Relaxed point defects in HfBa2Te4 (Pbam)

Each is one defect in a periodic cell, named by the atoms that it adds and removes. Nearby atoms may have rearranged, and its site needn't be the most stable one. Unless it was free, the lattice is the bulk crystal's, which may come from another functional.

One Te vacancy (Ba16Hf8Te31, charge +2), relaxed in r2SCAN+rVV10:
55
Lattice="-8.5982 0 9.0541 -8.5982 0 -9.0541 0 -13.4971 0" pbc="T T T"
Ba -7.898 -8.887 -6.795
Ba -9.356 -4.321 -6.789
Te -10.316 -0.709 -6.794
Te -9.509 -10.934 -4.574
Te -5.4 -9.426 -4.584
Te -7.515 -2.444 -4.604
Te -11.824 -4.116 -4.512
Hf -8.931 -0.106 -4.108
Ba -12.14 -11.06 -2.267
Ba -3.542 -11.05 -2.259
Ba -7.819 -9.097 -2.255
Te -11.081 -7.532 -2.28
Te -2.484 -7.537 -2.253
Te -6.089 -6 -2.281
Ba -9.288 -4.414 -2.315
Ba -13.721 -2.423 -2.289
Te -6.862 -12.773 -2.207
Te -14.685 -6.008 -2.246
Ba -5.12 -2.421 -2.249
Te -10.586 -0.775 -2.032
Te -11.792 -4.185 -0.065
Te -9.612 -10.855 -0.005
Te -0.903 -10.941 0.045
Te -5.333 -9.373 0.015
Hf -12.874 -6.801 -0.018
Hf -4.299 -6.736 0.004
Te -3.222 -4.111 -0.016
Te -7.582 -2.63 0.029
Hf -8.54 -13.475 0.133
Te -13.999 -9.431 0.056
Te -16.118 -2.45 0.066
Te -6.731 -12.724 2.264
Ba -3.468 -11.103 2.261
Ba -12.033 -11.046 2.263
Ba -7.825 -9.057 2.258
Te -11.086 -7.528 2.261
Te -2.496 -7.472 2.26
Te -6.077 -5.962 2.267
Te -14.661 -5.938 2.264
Ba -9.34 -4.451 2.263
Ba -13.53 -2.552 2.258
Ba -5.013 -2.366 2.261
Te -10.448 -0.718 2.26
Hf -8.534 -13.467 4.403
Te -9.613 -10.853 4.532
Te -5.332 -9.378 4.503
Hf -12.872 -6.797 4.543
Hf -4.297 -6.741 4.523
Te -7.588 -2.631 4.492
Te -11.791 -4.183 4.59
Te -10.593 -0.769 6.545
Te -6.86 -12.773 6.74
Ba -7.815 -9.102 6.773
Ba -9.284 -4.429 6.84
Hf -8.947 -0.114 8.635

One Ba vacancy (Ba15Hf8Te32, charge -2), relaxed in r2SCAN+rVV10:
55
Lattice="-8.5982 0 9.0541 -8.5982 0 -9.0541 0 -13.4971 0" pbc="T T T"
Hf -8.58 -13.438 -8.999
Te -6.735 -12.813 -6.789
Ba -9.328 -4.502 -6.793
Te -10.422 -0.787 -6.8
Hf -8.593 -13.447 -4.579
Te -9.611 -10.864 -4.648
Te -5.365 -9.373 -4.641
Hf -4.368 -6.779 -4.557
Te -11.844 -4.117 -4.535
Te -7.583 -2.645 -4.532
Ba -7.843 -9.097 -2.44
Te -6.771 -12.748 -2.288
Ba -12.103 -11.065 -2.27
Ba -3.504 -11.067 -2.258
Te -11.087 -7.503 -2.304
Te -14.707 -5.993 -2.254
Te -6.108 -5.988 -2.275
Ba -9.35 -4.404 -2.267
Ba -13.658 -2.372 -2.25
Ba -5.055 -2.369 -2.296
Te -2.486 -7.506 -2.23
Te -10.405 -0.737 -2.25
Hf -8.599 -13.484 -0.025
Te -9.602 -10.838 -0.025
Te -5.412 -9.368 -0.039
Hf -12.925 -6.796 0.041
Hf -4.259 -6.779 0.039
Te -11.824 -4.132 -0.02
Te -3.249 -4.119 0
Te -16.183 -2.64 -0.006
Te -7.53 -2.62 -0.015
Te -1.008 -10.857 0.121
Te -13.968 -9.372 0.106
Te -6.791 -12.742 2.264
Ba -12.135 -11.123 2.261
Ba -3.549 -11.102 2.261
Ba -7.848 -9.073 2.258
Te -11.048 -7.48 2.258
Te -2.544 -7.546 2.263
Te -14.669 -6 2.26
Te -6.143 -5.976 2.267
Ba -9.361 -4.361 2.257
Ba -13.67 -2.436 2.255
Ba -5.046 -2.349 2.256
Te -10.396 -0.728 2.255
Te -9.607 -10.837 4.543
Hf -4.299 -6.76 4.497
Te -11.817 -4.134 4.543
Te -7.539 -2.62 4.524
Hf -8.606 -13.486 4.557
Te -5.408 -9.371 4.553
Te -6.769 -12.747 6.812
Ba -9.347 -4.408 6.793
Te -10.404 -0.739 6.768
Ba -7.842 -9.102 6.947

One Hf vacancy (Ba16Hf7Te32, charge -4), relaxed in r2SCAN+rVV10:
55
Lattice="-8.5982 0 9.0541 -8.5982 0 -9.0541 0 -13.4971 0" pbc="T T T"
Ba -7.826 -9.252 -6.821
Ba -9.375 -4.238 -6.816
Te -6.576 -12.742 -6.259
Te -10.608 -0.754 -6.287
Te -9.629 -10.812 -4.454
Te -5.302 -9.365 -4.485
Hf -4.299 -6.749 -4.528
Te -11.897 -4.129 -4.477
Te -7.57 -2.692 -4.455
Hf -8.605 -0.006 -4.476
Ba -12.138 -11.202 -2.296
Te -11.083 -7.49 -2.254
Te -2.451 -7.43 -2.267
Te -14.747 -6.069 -2.269
Ba -5.059 -2.283 -2.308
Ba -3.431 -11.17 -2.237
Ba -7.798 -9.127 -2.229
Te -6.116 -5.999 -2.245
Ba -9.396 -4.371 -2.223
Ba -13.773 -2.327 -2.235
Te -6.786 -12.708 -2.127
Te -10.412 -0.782 -2.137
Te -0.984 -10.935 -0.001
Te -9.682 -10.84 0.003
Te -13.886 -9.438 0.005
Te -5.286 -9.361 -0.001
Hf -12.954 -6.762 0.002
Hf -4.246 -6.735 -0.002
Te -11.911 -4.138 0.002
Te -3.307 -4.061 -0.005
Te -7.516 -2.659 -0.002
Te -16.213 -2.563 0.001
Hf -8.596 0 0.001
Te -6.783 -12.713 2.138
Te -10.412 -0.781 2.13
Ba -3.425 -11.17 2.236
Ba -7.798 -9.125 2.222
Te -11.077 -7.492 2.247
Ba -9.396 -4.37 2.23
Ba -13.769 -2.327 2.239
Ba -12.141 -11.212 2.308
Te -2.448 -7.426 2.267
Te -14.745 -6.063 2.266
Te -6.115 -6.001 2.254
Ba -5.058 -2.294 2.297
Hf -8.589 -13.491 4.474
Te -9.626 -10.808 4.457
Te -5.299 -9.37 4.477
Hf -4.299 -6.749 4.526
Te -11.893 -4.134 4.485
Te -7.57 -2.684 4.456
Te -6.593 -12.738 6.289
Te -10.613 -0.75 6.256
Ba -7.818 -9.259 6.818
Ba -9.368 -4.246 6.823

One Hf vacancy (Ba16Hf7Te32, charge -3, atomic moments summing to 0.6 μB), relaxed in r2SCAN+rVV10:
55
Lattice="-8.5982 0 9.0541 -8.5982 0 -9.0541 0 -13.4971 0" pbc="T T T"
Ba -7.833 -9.234 -6.797
Ba -9.366 -4.248 -6.811
Te -6.588 -12.752 -6.266
Te -10.582 -0.763 -6.286
Te -5.312 -9.356 -4.491
Hf -12.895 -6.748 -4.527
Hf -4.297 -6.747 -4.527
Te -11.879 -4.128 -4.488
Te -7.562 -2.688 -4.455
Te -9.633 -10.819 -4.445
Hf -8.575 0.001 -4.444
Ba -12.14 -11.197 -2.291
Ba -3.45 -11.173 -2.26
Te -11.089 -7.503 -2.253
Te -2.453 -7.456 -2.259
Te -14.745 -6.056 -2.266
Te -6.11 -6.001 -2.25
Ba -13.747 -2.317 -2.265
Ba -5.048 -2.297 -2.303
Ba -7.802 -9.121 -2.225
Ba -9.394 -4.382 -2.225
Te -6.777 -12.715 -2.123
Te -10.412 -0.789 -2.141
Te -0.997 -10.978 0.015
Te -9.68 -10.843 0.011
Te -13.909 -9.433 0.001
Te -5.277 -9.361 0.002
Hf -12.942 -6.766 0.005
Hf -4.253 -6.727 -0.007
Te -11.919 -4.132 -0.002
Te -3.285 -4.061 -0.001
Te -7.516 -2.652 -0.01
Te -16.199 -2.52 -0.015
Hf -8.598 0.001 0.002
Te -6.783 -12.708 2.143
Te -10.42 -0.784 2.127
Ba -7.804 -9.114 2.226
Ba -9.399 -4.371 2.225
Ba -12.148 -11.2 2.303
Ba -3.448 -11.179 2.266
Te -11.087 -7.496 2.252
Te -2.452 -7.445 2.266
Te -14.743 -6.044 2.258
Te -6.106 -5.997 2.252
Ba -13.745 -2.322 2.26
Ba -5.055 -2.3 2.292
Hf -8.622 -13.495 4.445
Te -7.565 -2.674 4.446
Te -9.635 -10.807 4.455
Te -5.317 -9.367 4.489
Te -11.884 -4.137 4.491
Te -6.612 -12.737 6.285
Te -10.607 -0.745 6.268
Ba -7.832 -9.247 6.812
Ba -9.364 -4.262 6.798

One interstitial Te atom (Ba16Hf8Te33, charge -2), relaxed in r2SCAN+rVV10:
57
Lattice="-8.5982 0 9.0541 -8.5982 0 -9.0541 0 -13.4971 0" pbc="T T T"
Te -10.428 -0.812 -6.894
Te -6.821 -12.695 -6.805
Ba -7.905 -9.126 -6.81
Ba -9.442 -4.363 -6.739
Hf -8.917 -0.03 -4.633
Te -9.736 -10.786 -4.541
Te -5.446 -9.34 -4.518
Hf -12.817 -6.812 -4.528
Te -11.992 -4.139 -4.512
Te -7.638 -2.62 -4.492
Te -6.853 -12.701 -2.741
Te -10.77 -0.755 -2.702
Ba -9.489 -4.282 -2.253
Ba -3.653 -11.156 -2.243
Ba -12.16 -11.144 -2.236
Ba -7.929 -9.117 -2.234
Te -11.136 -7.47 -2.226
Te -2.587 -7.481 -2.216
Te -14.807 -5.993 -2.214
Te -6.253 -5.968 -2.233
Ba -13.783 -2.331 -2.24
Ba -5.159 -2.309 -2.2
Hf -17.145 -13.44 0.044
Te -4.709 -13.336 0.048
Te -9.526 -11.124 0.035
Te -1.166 -10.854 0.046
Te -13.924 -9.353 0.035
Te -5.435 -9.326 0.046
Hf -13.117 -6.645 0.017
Hf -4.576 -6.643 0.012
Te -11.936 -4.069 0.04
Te -3.342 -4.119 0.049
Te -16.212 -2.656 0.044
Te -7.875 -2.341 0.043
Hf -7.501 -13.123 0.05
Ba -3.65 -11.153 2.344
Ba -12.158 -11.141 2.318
Ba -7.939 -9.111 2.315
Te -11.129 -7.467 2.288
Te -2.576 -7.495 2.274
Te -14.796 -5.99 2.291
Te -6.243 -5.968 2.295
Ba -9.486 -4.281 2.337
Ba -13.777 -2.332 2.32
Ba -5.152 -2.303 2.289
Te -10.746 -0.758 2.742
Te -6.848 -12.687 2.837
Hf -12.826 -6.802 4.549
Te -9.742 -10.794 4.634
Te -5.46 -9.334 4.604
Te -11.982 -4.13 4.597
Te -7.639 -2.625 4.573
Hf -8.92 -0.039 4.705
Ba -9.448 -4.361 6.837
Te -6.82 -12.699 6.897
Ba -7.919 -9.121 6.892
Te -10.43 -0.81 6.966

One interstitial Te atom (Ba16Hf8Te33, charge -1, atomic moments summing to 0.6 μB), loosely relaxed in r2SCAN+rVV10:
57
Lattice="-8.5982 0 9.0541 -8.5982 0 -9.0541 0 -13.4971 0" pbc="T T T"
Te -10.49 -0.786 -6.884
Te -6.856 -12.719 -6.79
Ba -7.889 -9.109 -6.799
Ba -9.437 -4.376 -6.759
Hf -8.914 -0.109 -4.644
Te -9.666 -10.851 -4.51
Te -5.446 -9.326 -4.508
Hf -12.837 -6.792 -4.51
Te -11.963 -4.133 -4.518
Te -7.601 -2.623 -4.55
Te -10.658 -0.774 -2.57
Te -6.987 -12.659 -2.48
Ba -9.468 -4.322 -2.283
Ba -12.152 -11.156 -2.236
Ba -3.636 -11.055 -2.225
Ba -7.92 -9.052 -2.218
Te -11.142 -7.474 -2.232
Te -2.573 -7.473 -2.222
Te -14.792 -5.988 -2.221
Te -6.217 -5.944 -2.228
Ba -5.188 -2.387 -2.222
Ba -13.753 -2.344 -2.247
Hf -17.153 -13.434 0.004
Te -5.065 -13.271 -0.015
Te -1.143 -10.844 0.044
Te -13.94 -9.362 0.025
Hf -13.1 -6.661 0.026
Hf -4.522 -6.649 0.031
Te -11.908 -4.093 0.029
Te -3.322 -4.106 0.037
Te -16.209 -2.625 0.046
Te -7.785 -2.542 0.022
Te -9.602 -10.967 0.064
Te -5.446 -9.293 0.061
Hf -7.944 -13.263 0.289
Ba -12.178 -11.123 2.327
Ba -3.622 -11.091 2.326
Ba -7.927 -9.073 2.346
Te -11.152 -7.475 2.305
Te -2.559 -7.498 2.287
Te -14.781 -5.973 2.294
Te -6.205 -5.957 2.307
Ba -9.453 -4.345 2.331
Ba -5.169 -2.382 2.285
Ba -13.689 -2.291 2.277
Te -10.437 -0.716 2.357
Te -6.804 -12.667 2.868
Te -9.737 -10.835 4.617
Te -5.429 -9.343 4.608
Hf -12.85 -6.768 4.564
Te -11.949 -4.092 4.567
Te -7.643 -2.635 4.587
Hf -8.894 -0.064 4.657
Ba -9.443 -4.36 6.835
Te -6.842 -12.717 6.883
Ba -7.909 -9.112 6.868
Te -10.475 -0.781 6.905

One interstitial Ba atom (Ba17Hf8Te32, charge +2), relaxed in r2SCAN+rVV10:
57
Lattice="-8.5982 0 9.0541 -8.5982 0 -9.0541 0 -13.4971 0" pbc="T T T"
Hf -8.558 -13.475 -8.895
Te -6.747 -12.71 -6.894
Te -10.511 -0.778 -6.894
Ba -7.861 -9.068 -6.785
Ba -9.382 -4.432 -6.794
Hf -8.741 -0.042 -4.825
Te -9.662 -10.85 -4.531
Te -5.408 -9.351 -4.491
Hf -4.458 -6.7 -4.484
Te -11.88 -4.176 -4.494
Te -7.657 -2.671 -4.535
Te -6.568 -12.731 -3.124
Te -10.412 -0.705 -2.502
Ba -7.918 -9.071 -2.251
Te -11.165 -7.545 -2.258
Te -14.738 -5.981 -2.289
Ba -12.106 -11.081 -2.218
Te -2.56 -7.519 -2.235
Te -6.202 -5.996 -2.203
Ba -9.413 -4.432 -2.223
Ba -5.228 -2.458 -2.165
Ba -13.659 -2.318 -2.238
Ba -3.682 -11.029 -2.086
Te -2.165 -0.858 -1.684
Hf -8.113 -13.421 -0.961
Te -1.005 -10.831 -0.019
Te -13.935 -9.374 0.032
Hf -4.292 -6.793 -0.02
Hf -12.959 -6.712 0.011
Te -3.231 -4.193 -0.04
Te -11.891 -4.086 0.033
Te -16.171 -2.639 -0.001
Te -7.885 -2.455 0.114
Te -9.334 -11.203 0.205
Te -5.589 -9.279 0.161
Te -5.402 -13.169 0.289
Ba -3.414 -10.993 2.188
Ba -5.049 -2.584 2.184
Ba -12.139 -11.094 2.344
Ba -8.066 -8.645 2.349
Te -2.556 -7.514 2.279
Te -11.208 -7.421 2.296
Te -14.775 -5.969 2.274
Te -6.166 -5.877 2.337
Ba -13.727 -2.385 2.331
Ba -9.49 -4.254 2.397
Ba -7.333 -12.558 2.861
Te -10.698 -0.704 2.974
Te -5.499 -9.518 4.438
Hf -4.367 -6.775 4.509
Te -7.578 -2.269 4.523
Te -9.694 -10.825 4.667
Te -11.935 -4.132 4.652
Hf -9.285 -0.105 5.3
Te -6.904 -12.714 6.829
Ba -7.833 -9.047 6.848
Ba -9.327 -4.4 6.772

One interstitial Ba atom (Ba17Hf8Te32, charge +1, atomic moments summing to 0.6 μB), relaxed in r2SCAN+rVV10:
57
Lattice="-8.5982 0 9.0541 -8.5982 0 -9.0541 0 -13.4971 0" pbc="T T T"
Hf -8.578 -13.493 -8.809
Te -6.696 -12.699 -6.899
Ba -7.849 -9.075 -6.769
Te -10.515 -0.79 -6.832
Ba -9.39 -4.412 -6.741
Hf -8.672 -13.49 -4.827
Te -9.668 -10.821 -4.529
Te -5.355 -9.33 -4.498
Hf -4.459 -6.672 -4.484
Te -11.892 -4.163 -4.463
Te -7.652 -2.657 -4.476
Te -6.462 -12.687 -3.189
Te -10.537 -0.703 -2.607
Ba -7.891 -9.038 -2.29
Ba -12.15 -11.075 -2.247
Te -11.151 -7.525 -2.246
Te -2.537 -7.52 -2.221
Te -14.734 -5.985 -2.248
Te -6.189 -5.965 -2.191
Ba -9.418 -4.393 -2.182
Ba -13.688 -2.314 -2.212
Ba -3.603 -11.044 -2.114
Ba -5.207 -2.402 -2.13
Te -2.097 -0.865 -1.643
Hf -8.226 -13.386 -1.23
Te -9.423 -11.153 0.032
Te -1.016 -10.832 0.035
Hf -4.267 -6.799 -0.009
Hf -12.915 -6.719 0.01
Te -3.233 -4.188 -0.015
Te -16.173 -2.662 0.048
Te -13.92 -9.364 0.054
Te -5.558 -9.284 0.111
Te -11.909 -4.072 0.059
Te -7.945 -2.328 0.127
Te -5.343 -13.171 0.228
Ba -3.483 -11.039 2.216
Ba -5.033 -2.558 2.2
Ba -12.103 -11.092 2.342
Ba -8.022 -8.716 2.311
Te -2.553 -7.51 2.296
Te -11.169 -7.416 2.304
Te -14.766 -5.97 2.292
Te -6.175 -5.879 2.329
Ba -7.716 -12.931 2.418
Ba -9.488 -4.246 2.396
Ba -13.745 -2.401 2.378
Te -10.837 -0.723 3.148
Te -5.49 -9.449 4.46
Hf -4.387 -6.763 4.517
Te -7.587 -2.33 4.549
Te -9.563 -10.872 4.608
Te -11.911 -4.132 4.693
Hf -9.164 -0.109 5.384
Ba -9.319 -4.418 6.815
Te -6.87 -12.72 6.921
Ba -7.833 -9.065 6.873

One interstitial Hf atom (Ba16Hf9Te32, charge +4), loosely relaxed in r2SCAN+rVV10:
57
Lattice="-8.5982 0 9.0541 -8.5982 0 -9.0541 0 -13.4971 0" pbc="T T T"
Te -6.74 -12.868 -6.775
Ba -9.383 -4.401 -6.796
Te -10.463 -0.758 -6.723
Ba -7.942 -8.763 -6.64
Te -9.56 -10.911 -4.598
Te -5.39 -9.386 -4.579
Te -7.56 -2.587 -4.575
Hf -4.304 -6.745 -4.53
Te -11.818 -4.138 -4.54
Hf -8.722 -0.07 -4.227
Ba -12.034 -11.094 -2.319
Ba -3.57 -11.071 -2.288
Te -2.555 -7.52 -2.26
Te -6.119 -6.006 -2.299
Ba -9.286 -4.444 -2.31
Ba -13.61 -2.456 -2.283
Ba -5.089 -2.407 -2.262
Te -6.778 -12.742 -2.243
Ba -7.845 -9.111 -2.24
Te -11.097 -7.523 -2.23
Te -14.644 -5.914 -2.209
Te -10.462 -0.764 -2.178
Hf -8.498 -13.473 -0.005
Hf -15.488 -11.462 0.014
Te -9.651 -10.884 0.003
Te -0.911 -10.895 0.004
Te -5.339 -9.381 0
Te -13.985 -9.271 -0.008
Hf -4.377 -6.71 -0.011
Hf -12.759 -6.545 -0.005
Te -3.253 -4.125 -0.001
Te -11.704 -4.039 0
Te -16.117 -2.713 -0.002
Te -7.59 -2.634 -0.001
Hf -0.369 -0.408 -0.01
Te -6.78 -12.746 2.246
Ba -7.845 -9.113 2.233
Te -11.108 -7.519 2.226
Te -14.636 -5.898 2.214
Te -10.463 -0.764 2.166
Ba -12.041 -11.095 2.322
Ba -3.571 -11.086 2.289
Te -2.566 -7.507 2.252
Te -6.108 -6.013 2.297
Ba -9.282 -4.452 2.309
Ba -13.608 -2.468 2.281
Ba -5.088 -2.404 2.256
Hf -8.731 -0.075 4.218
Hf -4.3 -6.744 4.529
Te -11.811 -4.146 4.537
Te -9.558 -10.922 4.599
Te -5.387 -9.386 4.574
Te -7.563 -2.59 4.57
Ba -7.945 -8.771 6.631
Te -10.474 -0.753 6.722
Te -6.752 -12.867 6.799
Ba -9.374 -4.423 6.797

One interstitial Hf atom (Ba16Hf9Te32, charge +3, atomic moments summing to 0.7 μB), loosely relaxed in r2SCAN+rVV10:
57
Lattice="-8.5982 0 9.0541 -8.5982 0 -9.0541 0 -13.4971 0" pbc="T T T"
Ba -9.381 -4.378 -6.8
Ba -7.917 -8.819 -6.659
Te -10.486 -0.755 -6.683
Te -6.596 -12.756 -6.53
Te -9.562 -10.89 -4.577
Te -7.567 -2.607 -4.554
Te -5.378 -9.358 -4.543
Hf -4.305 -6.733 -4.534
Te -11.828 -4.134 -4.527
Hf -8.705 -0.063 -4.272
Ba -12.045 -11.091 -2.331
Ba -3.552 -11.075 -2.291
Te -2.536 -7.507 -2.269
Te -6.12 -5.996 -2.285
Ba -9.313 -4.44 -2.289
Ba -13.626 -2.425 -2.281
Ba -5.099 -2.412 -2.266
Te -6.775 -12.743 -2.228
Ba -7.84 -9.112 -2.228
Te -11.118 -7.53 -2.231
Te -14.658 -5.922 -2.219
Te -10.445 -0.764 -2.196
Hf -0.477 -0.353 -0.054
Hf -8.49 -13.462 0.003
Hf -15.496 -11.723 0.039
Te -9.66 -10.881 0.003
Te -0.901 -10.896 0.005
Te -14.025 -9.399 0.005
Te -5.319 -9.385 -0.003
Hf -4.357 -6.714 -0.014
Hf -12.809 -6.602 -0.011
Te -11.762 -4.068 0.002
Te -3.254 -4.116 -0.006
Te -16.14 -2.624 -0.004
Te -7.592 -2.634 0.003
Te -6.777 -12.739 2.235
Ba -7.832 -9.114 2.227
Te -11.124 -7.532 2.225
Te -14.66 -5.921 2.217
Te -10.445 -0.767 2.179
Ba -12.026 -11.071 2.349
Ba -3.55 -11.078 2.297
Te -2.534 -7.496 2.253
Te -6.109 -6.001 2.28
Ba -9.307 -4.45 2.294
Ba -13.63 -2.418 2.277
Ba -5.08 -2.401 2.255
Hf -8.718 -0.073 4.263
Hf -4.298 -6.741 4.512
Te -11.826 -4.132 4.526
Te -7.556 -2.611 4.541
Te -9.548 -10.901 4.589
Te -5.379 -9.368 4.552
Te -6.668 -12.794 6.617
Te -10.518 -0.766 6.617
Ba -7.914 -8.826 6.669
Ba -9.373 -4.392 6.794

Te in place of one Ba atom (Ba15Hf8Te33, charge +2), loosely relaxed in r2SCAN+rVV10:
56
Lattice="-8.5982 0 9.0541 -8.5982 0 -9.0541 0 -13.4971 0" pbc="T T T"
Te -6.876 -12.729 -6.75
Ba -9.379 -4.466 -6.792
Te -10.49 -0.745 -6.791
Te -7.329 -9.9 -6.747
Te -9.533 -10.802 -4.674
Te -7.487 -2.506 -4.668
Te -5.367 -9.395 -4.631
Te -11.858 -4.144 -4.517
Hf -8.762 -0.029 -4.398
Ba -9.297 -4.371 -2.351
Te -6.831 -12.715 -2.265
Ba -12.141 -11.1 -2.305
Ba -7.893 -9.014 -2.335
Te -2.609 -7.555 -2.347
Te -6.115 -5.962 -2.332
Ba -13.692 -2.351 -2.273
Ba -5.082 -2.353 -2.265
Ba -3.535 -11.111 -2.193
Te -11.178 -7.539 -2.222
Te -14.704 -5.991 -2.22
Te -10.461 -0.716 -2.243
Te -11.765 -4.113 -0.074
Hf -0.191 -0.03 -0.11
Hf -8.529 -13.449 0.04
Te -9.648 -10.841 -0.048
Te -5.439 -9.367 -0.041
Hf -4.291 -6.776 0.038
Hf -12.866 -6.671 0.031
Te -3.249 -4.144 -0.022
Te -7.574 -2.606 -0.024
Te -14.001 -9.403 0.118
Te -16.094 -2.508 0.125
Te -0.936 -10.801 0.168
Te -14.712 -6.042 2.236
Te -6.138 -5.985 2.25
Te -6.775 -12.721 2.269
Ba -12.033 -11.223 2.259
Ba -3.593 -11.058 2.266
Ba -7.886 -9.08 2.264
Te -2.535 -7.555 2.25
Te -11.102 -7.479 2.253
Ba -9.312 -4.409 2.252
Ba -13.468 -2.468 2.252
Ba -5.068 -2.396 2.257
Te -10.357 -0.757 2.26
Hf -12.932 -6.61 4.443
Hf -8.526 -13.448 4.509
Hf -4.333 -6.761 4.457
Te -7.583 -2.613 4.541
Te -9.662 -10.848 4.573
Te -5.43 -9.375 4.567
Te -11.74 -4.102 4.592
Te -6.829 -12.711 6.81
Te -10.455 -0.726 6.769
Ba -7.906 -9.033 6.853
Ba -9.27 -4.42 6.876

Te in place of one Ba atom (Ba15Hf8Te33, charge -2), loosely relaxed in r2SCAN+rVV10:
56
Lattice="-8.5982 0 9.0541 -8.5982 0 -9.0541 0 -13.4971 0" pbc="T T T"
Hf -8.564 -13.452 -9.016
Te -6.758 -12.794 -6.793
Ba -9.449 -4.422 -6.821
Te -10.448 -0.798 -6.834
Te -8.123 -7.44 -6.175
Te -9.715 -10.956 -4.677
Te -5.141 -9.418 -4.633
Te -7.594 -2.68 -4.556
Hf -8.625 -0.002 -4.63
Te -11.916 -4.16 -4.52
Hf -4.174 -6.848 -4.36
Ba -7.823 -9.069 -2.703
Te -6.769 -12.772 -2.359
Ba -12.131 -11.117 -2.26
Ba -3.475 -11.146 -2.25
Te -11.094 -7.572 -2.349
Te -6.054 -6.012 -2.277
Ba -9.361 -4.479 -2.322
Ba -5.063 -2.39 -2.332
Te -10.426 -0.797 -2.268
Te -14.721 -6.048 -2.19
Ba -13.672 -2.398 -2.234
Te -2.405 -7.533 -2.122
Te -5.46 -9.396 -0.155
Hf -8.581 -13.496 -0.116
Te -9.537 -10.841 -0.144
Te -7.543 -2.651 -0.064
Hf -12.732 -6.946 -0.049
Te -11.873 -4.198 -0.002
Te -3.31 -4.151 -0.033
Te -16.171 -2.66 0.016
Te -1.042 -10.899 0.148
Hf -4.329 -6.811 0.076
Te -13.966 -9.4 0.171
Te -6.809 -12.792 2.224
Ba -12.002 -11.147 2.21
Ba -3.642 -11.133 2.224
Ba -7.817 -9.149 2.211
Te -10.92 -7.518 2.23
Ba -9.362 -4.355 2.23
Ba -5.066 -2.379 2.236
Te -10.391 -0.765 2.22
Te -2.778 -7.635 2.317
Te -6.207 -5.998 2.261
Ba -13.672 -2.383 2.27
Te -14.376 -5.983 2.371
Hf -4.456 -6.77 4.512
Te -11.778 -4.15 4.536
Te -7.533 -2.653 4.523
Hf -8.638 -0.037 4.529
Te -9.557 -10.868 4.565
Te -5.455 -9.423 4.589
Te -6.778 -12.78 6.82
Ba -9.332 -4.423 6.816
Te -10.405 -0.782 6.75
Ba -7.827 -9.149 7.018

Te in place of one Ba atom (Ba15Hf8Te33, charge -4), relaxed in r2SCAN+rVV10:
56
Lattice="-8.5982 0 9.0541 -8.5982 0 -9.0541 0 -13.4971 0" pbc="T T T"
Te -6.695 -12.895 -6.763
Te -10.427 -0.836 -6.793
Ba -9.313 -4.588 -6.677
Te -6.101 -5.946 -6.174
Te -9.506 -10.926 -4.682
Hf -12.711 -6.835 -4.665
Te -5.35 -9.456 -4.588
Hf -8.719 -0.067 -4.631
Te -11.858 -4.094 -4.544
Te -7.567 -2.662 -4.427
Te -10.785 -7.55 -2.796
Ba -7.784 -9.129 -2.416
Ba -11.988 -11.056 -2.322
Te -6.742 -12.813 -2.232
Ba -3.499 -11.122 -2.224
Te -6.168 -6.01 -2.154
Ba -9.438 -4.462 -2.223
Ba -13.667 -2.473 -2.191
Ba -5.061 -2.465 -2.169
Te -10.44 -0.766 -2.229
Te -2.559 -7.65 -2.065
Hf -8.486 -13.462 -0.056
Hf -17.017 -13.442 0.02
Te -9.588 -10.856 0.01
Te -5.428 -9.474 0.001
Te -13.591 -9.142 0.006
Te -12.063 -4.503 0.038
Te -7.648 -2.671 0.039
Te -0.999 -10.944 0.145
Hf -4.437 -6.778 0.064
Hf -14.16 -6.5 0.135
Te -3.22 -4.181 0.074
Te -16.187 -2.68 0.071
Te -16.884 -6.836 0.17
Te -2.633 -7.644 2.146
Te -6.206 -5.998 2.247
Te -6.791 -12.82 2.276
Ba -3.539 -11.161 2.287
Ba -12.097 -11.084 2.304
Ba -7.801 -9.136 2.324
Ba -9.448 -4.438 2.327
Ba -5.095 -2.444 2.26
Te -10.451 -0.784 2.276
Ba -13.662 -2.536 2.351
Te -10.783 -7.564 2.78
Hf -8.746 -0.12 4.534
Te -9.565 -10.942 4.597
Te -5.362 -9.445 4.566
Te -7.549 -2.673 4.568
Hf -12.69 -6.911 4.698
Te -11.79 -4.141 4.692
Te -6.147 -6.06 6.345
Te -6.691 -12.81 6.839
Te -10.39 -0.786 6.821
Ba -9.284 -4.591 6.879
Ba -7.772 -9.219 6.982

Te in place of one Ba atom (Ba15Hf8Te33, charge +1, atomic moments summing to 0.6 μB), relaxed in r2SCAN+rVV10:
56
Lattice="-8.5982 0 9.0541 -8.5982 0 -9.0541 0 -13.4971 0" pbc="T T T"
Te -6.783 -12.907 -6.775
Te -7.427 -9.739 -6.753
Ba -9.366 -4.504 -6.791
Te -10.457 -0.785 -6.786
Te -9.489 -10.836 -4.695
Te -5.397 -9.349 -4.648
Te -7.523 -2.64 -4.582
Te -11.856 -4.141 -4.523
Hf -8.658 -0.075 -4.47
Te -6.793 -12.725 -2.263
Ba -12.13 -11.068 -2.299
Ba -7.879 -9.04 -2.342
Te -2.592 -7.538 -2.334
Te -6.114 -5.965 -2.31
Ba -9.333 -4.408 -2.304
Ba -13.682 -2.339 -2.284
Ba -5.071 -2.344 -2.257
Te -10.437 -0.695 -2.283
Ba -3.522 -11.077 -2.202
Te -11.164 -7.517 -2.237
Te -14.702 -5.98 -2.245
Te -11.8 -4.066 -0.053
Hf -8.55 -13.455 0.026
Te -9.657 -10.839 -0.029
Te -5.433 -9.376 -0.03
Hf -4.288 -6.777 0.02
Hf -12.861 -6.654 0.021
Te -3.255 -4.142 -0.01
Te -16.126 -2.633 0.05
Te -7.574 -2.609 -0.026
Hf -0.087 -0.069 -0.018
Te -14.029 -9.34 0.132
Te -0.893 -10.822 0.188
Te -14.672 -5.951 2.238
Te -6.158 -5.974 2.244
Te -6.787 -12.721 2.276
Ba -12.11 -11.217 2.256
Ba -3.573 -11.074 2.265
Ba -7.886 -9.077 2.264
Te -2.557 -7.554 2.251
Te -11.085 -7.454 2.252
Ba -9.34 -4.37 2.254
Ba -13.572 -2.441 2.263
Ba -5.078 -2.392 2.26
Te -10.368 -0.743 2.262
Hf -4.355 -6.746 4.442
Hf -12.949 -6.594 4.432
Hf -8.548 -13.453 4.543
Te -7.588 -2.613 4.547
Te -9.672 -10.845 4.553
Te -5.422 -9.377 4.553
Te -11.769 -4.07 4.577
Te -6.797 -12.717 6.811
Ba -9.312 -4.445 6.835
Te -10.429 -0.692 6.818
Ba -7.891 -9.051 6.853
